Relaxed structures: Cmc21 MoP2(111) on Pmc21 ScAlN2(010) [wurtzite (10-10)]

2 cells of MoP2(111) on 4 of ScAlN2(010), with [10-1] along [10-1]; the film is strained by +0.9% and −4.3% in the plane and +1.2% along its normal. The learned potential PET-MAD placed the film on the substrate, for up to three pairs of terminations. DFT then relaxed up to 6 Å on each side of the interface, with the rest of the substrate held and the rest of the film rigid, and the same atoms of each slab alone.

The strained slab of Cmc21 MoP2(111) alone (20 Mo and 40 P atoms), relaxed in r2SCAN+rVV10:
60
Lattice="3.3217 4.9339 0 -9.9652 4.9339 0 0 0 25.6" pbc="T T F"
P 0.857 3.187 6.772
P -4.126 5.654 6.772
Mo -1.282 2.054 7.125
Mo -6.265 4.521 7.125
P 0.321 5.274 7.106
P -4.662 7.741 7.106
P -0.087 0.106 7.152
P -5.069 2.572 7.152
Mo -2.036 5.187 7.873
Mo -7.018 7.654 7.873
P -3.185 3.072 8.078
P -8.168 5.539 8.078
P -0.59 2.078 9.372
P -5.572 4.545 9.372
Mo 0.488 5.971 9.59
Mo -4.495 8.438 9.59
P 1.888 3.958 9.656
P -3.095 6.424 9.656
P -1.073 4.115 9.867
P -6.056 6.582 9.867
Mo -3.431 4.07 10.446
Mo -8.414 6.537 10.446
P -1.358 6.905 10.828
P -6.341 9.372 10.828
P -2.007 1.041 11.976
P -6.989 3.508 11.976
Mo -0.891 4.912 12.22
Mo -5.874 7.379 12.22
P 0.488 2.899 12.264
P -4.495 5.366 12.264
P -2.504 3.061 12.478
P -7.487 5.528 12.478
Mo 0.123 0.554 13.062
Mo -4.859 3.021 13.062
P 2.206 3.358 13.453
P -2.777 5.824 13.453
P -0.119 4.87 14.608
P -5.102 7.337 14.608
Mo -2.326 3.837 14.826
Mo -7.309 6.303 14.826
P -0.986 1.798 14.874
P -5.969 4.265 14.874
P -3.927 1.963 15.109
P -8.909 4.43 15.109
Mo 2.014 4.408 15.664
Mo -2.968 6.875 15.664
P 0.754 2.292 16.018
P -4.228 4.759 16.018
P -1.565 3.845 17.292
P -6.548 6.312 17.292
Mo -3.753 2.721 17.366
Mo -8.735 5.188 17.366
P 0.952 5.628 17.776
P -2.022 5.921 17.783
P -4.03 8.095 17.776
P -7.005 8.387 17.783
Mo 0.585 3.214 18.096
Mo -4.397 5.681 18.096
P -0.479 1.25 18.748
P -5.461 3.717 18.748
